Relaxed structures: P21/c Ba3As14(011) on P63/mmc WSe2(0001)

1 cell of Ba3As14(011) on 12 of WSe2(0001), with [100] along [11-20]; the film is strained by +0.9% and −4.1% in the plane and +2.0% along its normal. The learned potential PET-MAD placed the film on the substrate, for up to three pairs of terminations. DFT then relaxed up to 6 Å on each side of the interface, with the rest of the substrate held and the rest of the film rigid, and the same atoms of each slab alone.

The interface (84 As, 18 Ba, 96 Se and 48 W atoms), relaxed in r2SCAN+rVV10:
246
Lattice="-6.5986 0 0 0 -17.1438 0 0 0 67.2" pbc="T T F"
Se -4.942 -16.198 7.606
Se -1.643 -16.198 7.606
Se -6.592 -13.341 7.606
Se -3.293 -13.341 7.606
Se -4.942 -10.484 7.606
Se -1.643 -10.484 7.606
Se -6.592 -7.626 7.606
Se -3.293 -7.626 7.606
Se -4.942 -4.769 7.606
Se -1.643 -4.769 7.606
Se -6.592 -1.912 7.606
Se -3.293 -1.912 7.606
W -6.595 -15.246 9.27
W -3.296 -15.246 9.27
W -4.945 -12.388 9.27
W -1.646 -12.388 9.27
W -6.595 -9.531 9.27
W -3.296 -9.531 9.27
W -4.945 -6.674 9.27
W -1.646 -6.674 9.27
W -6.595 -3.816 9.27
W -3.296 -3.816 9.27
W -4.945 -0.959 9.27
W -1.646 -0.959 9.27
Se -4.945 -16.198 10.93
Se -1.646 -16.198 10.93
Se -6.595 -13.341 10.93
Se -3.296 -13.341 10.93
Se -4.945 -10.484 10.93
Se -1.646 -10.484 10.93
Se -6.595 -7.627 10.93
Se -3.296 -7.627 10.93
Se -4.945 -4.769 10.93
Se -1.646 -4.769 10.93
Se -6.595 -1.912 10.93
Se -3.296 -1.912 10.93
Se -3.299 -15.239 14.246
Se 0 -15.239 14.246
Se -4.949 -12.382 14.246
Se -1.65 -12.382 14.246
Se -3.299 -9.524 14.246
Se 0 -9.524 14.246
Se -4.949 -6.667 14.246
Se -1.65 -6.667 14.246
Se -3.299 -3.81 14.246
Se 0 -3.81 14.246
Se -4.949 -0.952 14.246
Se -1.65 -0.952 14.246
W -4.949 -16.191 15.912
W -1.65 -16.191 15.912
W -3.299 -13.334 15.912
W 0 -13.334 15.912
W -4.949 -10.477 15.912
W -1.65 -10.477 15.912
W -3.299 -7.619 15.912
W 0 -7.619 15.912
W -4.949 -4.762 15.912
W -1.65 -4.762 15.912
W -3.299 -1.905 15.912
W 0 -1.905 15.912
Se -3.299 -15.239 17.578
Se 0 -15.239 17.578
Se -4.949 -12.382 17.578
Se -1.65 -12.382 17.578
Se -3.299 -9.524 17.578
Se 0 -9.524 17.578
Se -4.949 -6.667 17.578
Se -1.65 -6.667 17.578
Se -3.299 -3.81 17.578
Se 0 -3.81 17.578
Se -4.949 -0.952 17.578
Se -1.65 -0.952 17.578
Se -4.949 -16.191 20.788
Se -1.65 -16.191 20.788
Se -3.299 -13.334 20.788
Se 0 -13.334 20.788
Se -4.949 -10.477 20.788
Se -1.65 -10.477 20.788
Se -3.299 -7.619 20.788
Se 0 -7.619 20.788
Se -4.949 -4.762 20.788
Se -1.65 -4.762 20.788
Se -3.299 -1.905 20.788
Se 0 -1.905 20.788
W -3.299 -15.239 22.454
W 0 -15.239 22.454
W -4.949 -12.382 22.454
W -1.65 -12.382 22.454
W -3.299 -9.524 22.454
W 0 -9.524 22.454
W -4.949 -6.667 22.454
W -1.65 -6.667 22.454
W -3.299 -3.81 22.454
W 0 -3.81 22.454
W -4.949 -0.952 22.454
W -1.65 -0.952 22.454
Se -4.949 -16.191 24.12
Se -1.65 -16.191 24.12
Se -3.299 -13.334 24.12
Se 0 -13.334 24.12
Se -4.949 -10.477 24.12
Se -1.65 -10.477 24.12
Se -3.299 -7.619 24.12
Se 0 -7.619 24.12
Se -4.949 -4.762 24.12
Se -1.65 -4.762 24.12
Se -3.299 -1.905 24.12
Se 0 -1.905 24.12
Se -6.592 -3.837 27.324
Se -3.296 -3.825 27.331
Se -4.94 -0.946 27.333
Se -1.649 -0.944 27.326
Se -3.305 -15.222 27.375
Se -0.003 -15.222 27.383
Se -4.951 -12.378 27.41
Se -1.653 -12.378 27.411
Se -3.301 -9.539 27.407
Se -0.001 -9.539 27.408
Se -4.947 -6.691 27.377
Se -1.649 -6.695 27.372
W -4.946 -16.197 29.029
W -1.661 -16.2 29.026
W -4.943 -4.764 29.015
W -1.646 -4.769 29.005
W -6.595 -1.925 28.976
W -3.288 -1.919 28.995
W -3.304 -13.339 29.075
W -0.002 -13.328 29.075
W -4.95 -10.479 29.083
W -1.652 -10.479 29.083
W -3.298 -7.622 29.056
W 0 -7.621 29.057
Se -1.625 -0.979 30.649
Se -3.303 -15.265 30.723
Se -0.012 -15.26 30.704
Se -4.95 -12.387 30.75
Se -1.655 -12.386 30.747
Se -3.3 -9.512 30.743
Se -0.002 -9.513 30.743
Se -4.947 -6.647 30.713
Se -1.649 -6.648 30.71
Se -3.286 -3.813 30.671
Se 0 -3.811 30.668
Se -4.958 -0.994 30.652
As -3.039 -1.456 33.438
Ba -5.535 -16.61 33.736
As -4.847 -3.409 33.687
As -0.962 -4.583 34.389
As -1.011 -2.14 34.474
As -3.33 -5.058 34.65
As -0.054 -13.475 34.992
As -4.381 -14.035 35.47
As -1.384 -15.475 35.897
As -2.978 -1.355 35.904
Ba -6.053 -6.86 36.049
As -4.415 -3.438 36.126
As -1.957 -9.204 36.344
As -6.339 -16.886 36.923
As -1.128 -13.281 37.185
As -4.7 -15.237 37.586
Ba -3.924 -11.572 37.704
As -3.265 -7.714 37.737
Ba -0.676 -2.978 37.705
As -0.341 -9.813 37.99
As -1.583 -6.156 38.468
As -6.137 -13.755 38.884
As -0.047 -7.712 39.441
As -5.181 -4.82 39.419
As -3.578 -3.063 39.415
Ba -1.885 -16.1 39.489
As -3.611 -8.919 39.827
As -1.384 -9.649 40.266
As -4.667 -1.013 40.251
As -3.142 -13.203 40.585
As -0.296 -1.645 40.807
As -6.565 -4.019 41.254
Ba -2.831 -6.036 41.516
As -4.699 -14.635 41.725
As -3.334 -2.384 41.855
Ba -5.189 -10.968 42.042
As -1.47 -12.987 42.318
As -1.125 -15.365 42.771
As -4.894 -3.819 42.987
As -3.354 -15.995 43.327
As -0.037 -7.352 43.318
As -4.409 -8.09 43.743
As -1.389 -9.288 44.133
Ba -6.13 -0.918 44.095
As -4.45 -13.953 44.161
As -2.861 -12.185 44.151
As -1.866 -3.268 44.641
As -6.427 -10.805 45.154
As -1.131 -7.18 45.524
Ba -0.706 -14.059 45.922
As -4.749 -9.233 45.884
Ba -4.008 -5.494 45.918
As -3.252 -1.759 45.958
As -0.267 -3.803 46.324
As -1.579 -0.174 46.675
As -6.133 -7.727 47.205
As -5.161 -15.942 47.689
As -3.558 -14.185 47.685
As -0.027 -1.69 47.711
Ba -1.865 -10.078 47.758
As -3.591 -2.897 48.097
As -4.647 -12.134 48.52
As -1.364 -3.627 48.536
As -3.122 -7.181 48.855
As -0.276 -12.767 49.077
As -6.545 -15.141 49.524
Ba -2.811 -0.014 49.785
As -4.679 -8.613 49.995
As -3.314 -13.505 50.125
Ba -5.169 -4.946 50.312
As -1.45 -6.965 50.587
As -1.105 -9.343 51.041
As -4.874 -14.941 51.257
As -3.334 -9.973 51.596
As -0.017 -1.33 51.588
As -4.389 -2.068 52.013
Ba -6.111 -12.039 52.365
As -4.43 -7.931 52.431
As -2.841 -6.163 52.421
As -1.369 -3.266 52.403
As -1.814 -14.415 52.993
As -6.39 -4.816 53.346
As -1.092 -1.202 53.863
Ba -4.088 -16.565 54.142
Ba -0.764 -8.067 54.109
As -4.725 -3.259 54.116
As -3.289 -12.9 54.214
As -0.217 -14.779 54.719
As -1.657 -11.229 54.812
As -6.068 -1.793 55.501
Ba -1.902 -4.241 55.745
As -5.066 -9.642 55.834
As -0.05 -12.574 55.963
As -3.407 -7.969 56.142
As -3.61 -14.046 56.362
As -1.339 -14.487 56.889
As -0.232 -6.654 57.203
As -4.563 -6.01 57.156
As -6.551 -9.021 57.682
Ba -2.903 -11.037 57.822
As -3.388 -7.576 58.671
As -5.008 -9.036 59.53

The strained slab of P21/c Ba3As14(011) alone (84 As and 18 Ba atoms), relaxed in r2SCAN+rVV10:
102
Lattice="-6.5986 0 0 0 -17.1438 0 0 0 40.32" pbc="T T F"
As -2.868 -2.005 6.542
As -4.51 -3.457 7.392
Ba -5.007 -17.14 8.257
As -1.358 -1.975 8.407
As -1.046 -4.365 8.803
As -3.309 -5.013 8.924
As -6.531 -13.627 9.184
As -4.272 -14.139 9.724
As -4.477 -3.074 9.932
As -1.263 -15.553 10.133
Ba -5.997 -6.731 10.311
As -2.849 -1.365 10.251
As -1.836 -9.207 10.59
As -6.264 -16.921 11.263
As -1.037 -13.355 11.361
As -4.599 -15.271 11.861
Ba -3.811 -11.619 11.92
Ba -0.543 -2.926 11.92
As -3.168 -7.73 11.975
As -0.222 -9.803 12.235
As -1.497 -6.17 12.734
As -6.06 -13.752 13.097
Ba -1.782 -16.121 13.73
As -6.542 -7.733 13.682
As -5.078 -4.841 13.661
As -3.475 -3.084 13.656
As -3.508 -8.94 14.069
As -1.281 -9.669 14.508
As -4.564 -1.034 14.492
As -3.039 -13.224 14.826
As -0.193 -1.666 15.049
As -6.462 -4.04 15.496
Ba -2.728 -6.057 15.757
As -4.596 -14.656 15.966
As -3.231 -2.404 16.097
Ba -5.086 -10.989 16.284
As -1.367 -13.008 16.559
As -1.022 -15.386 17.013
As -4.791 -3.84 17.229
As -3.251 -16.016 17.568
As -6.533 -7.373 17.559
As -4.306 -8.111 17.984
Ba -6.028 -0.939 18.337
As -4.347 -13.974 18.403
As -2.758 -12.206 18.393
As -1.286 -9.309 18.374
As -1.764 -3.289 18.883
As -6.324 -10.826 19.395
As -1.028 -7.201 19.765
As -4.646 -9.254 20.126
Ba -0.603 -14.08 20.163
Ba -3.905 -5.515 20.16
As -3.149 -1.78 20.199
As -0.164 -3.824 20.565
As -1.476 -0.195 20.916
As -6.03 -7.748 21.446
As -5.058 -15.963 21.931
As -3.455 -14.206 21.926
Ba -1.762 -10.099 22
As -6.522 -1.711 21.952
As -3.488 -2.918 22.338
As -4.545 -12.155 22.762
As -1.261 -3.647 22.777
As -3.019 -7.202 23.096
As -0.173 -12.787 23.318
As -6.442 -15.162 23.766
Ba -2.708 -0.035 24.027
As -4.576 -8.634 24.236
As -3.211 -13.526 24.367
Ba -5.066 -4.967 24.554
As -1.347 -6.986 24.829
As -1.002 -9.364 25.282
As -4.771 -14.962 25.498
As -3.231 -9.994 25.838
As -6.513 -1.351 25.829
As -4.286 -2.089 26.254
Ba -6.008 -12.06 26.607
As -1.266 -3.287 26.644
As -4.327 -7.952 26.673
As -2.738 -6.184 26.663
As -1.711 -14.435 27.235
As -6.287 -4.837 27.587
As -0.989 -1.223 28.104
Ba -3.985 -16.586 28.384
Ba -0.661 -8.088 28.35
As -4.622 -3.28 28.357
As -3.186 -12.921 28.455
As -0.114 -14.8 28.96
As -1.554 -11.25 29.053
As -5.965 -1.814 29.743
Ba -1.799 -4.262 29.986
As -4.963 -9.662 30.076
As -6.546 -12.595 30.205
As -3.304 -7.99 30.383
As -3.507 -14.067 30.604
As -1.236 -14.508 31.131
As -0.129 -6.675 31.444
As -4.46 -6.031 31.397
As -6.449 -9.042 31.924
Ba -2.8 -11.058 32.064
As -3.285 -7.597 32.912
As -4.905 -9.057 33.771
